Relaxed point defects in SrCu3Se3 (R-3)

Each is one defect in a periodic cell, named by the atoms that it adds and removes. Nearby atoms may have rearranged, and its site needn't be the most stable one. Unless it was free, the lattice is the bulk crystal's, which may come from another functional.

One Cu vacancy (Cu23Se24Sr8), relaxed in r2SCAN:
55
Lattice="-6.9725 -4.0256 7.2013 0 8.0512 7.2013 -6.9725 4.0256 -7.2013" pbc="T T T"
Sr -6.969 4.009 -3.599
Se -5.773 2.009 -1.599
Se -9.322 4.001 -1.61
Se -5.847 6.064 -1.61
Cu -8.116 1.998 -0.889
Cu -4.675 4.068 -0.865
Cu -8.169 5.996 -0.85
Cu -9.23 -0.021 0.786
Cu -2.287 0.04 0.886
Cu -12.757 1.957 0.885
Cu -5.79 1.964 0.888
Cu -9.345 4.027 0.879
Cu -2.369 4.042 0.874
Cu -5.771 6.09 0.874
Cu -9.274 7.987 0.873
Cu -5.861 10.068 0.879
Se -11.583 -0.039 1.613
Se -4.621 -0.048 1.616
Se -8.132 2.034 1.604
Se -1.141 2.056 1.64
Se -11.664 4.029 1.628
Se -4.69 4.023 1.623
Se -8.103 5.992 1.63
Se -4.62 8.092 1.619
Se -8.17 10.046 1.629
Sr -6.993 -0.016 3.577
Sr -10.462 2.009 3.613
Sr -3.5 2.014 3.608
Sr -10.44 6.044 3.637
Sr -3.473 6.043 3.608
Sr -6.981 8.02 3.65
Se -5.781 -1.992 5.601
Se -9.323 -0.058 5.591
Se -5.849 2.051 5.588
Se -9.277 4.017 5.575
Se -2.267 4.022 5.59
Se -12.802 6.011 5.595
Se -5.805 5.994 5.574
Se -9.358 8.143 5.572
Se -2.333 8.089 5.6
Cu -4.677 0.063 6.338
Cu -8.208 1.988 6.305
Cu -11.558 4.005 6.33
Cu -4.598 4.046 6.315
Cu -1.176 6.086 6.341
Cu -11.633 8.038 6.313
Cu -4.674 7.98 6.325
Cu -8.086 -2.019 6.361
Cu -9.248 4.041 8.01
Cu -5.888 6.042 7.998
Cu -5.772 2.056 8.075
Se -8.115 1.999 8.799
Se -4.621 4.066 8.813
Se -8.15 6.04 8.786
Sr -6.975 4.053 10.785
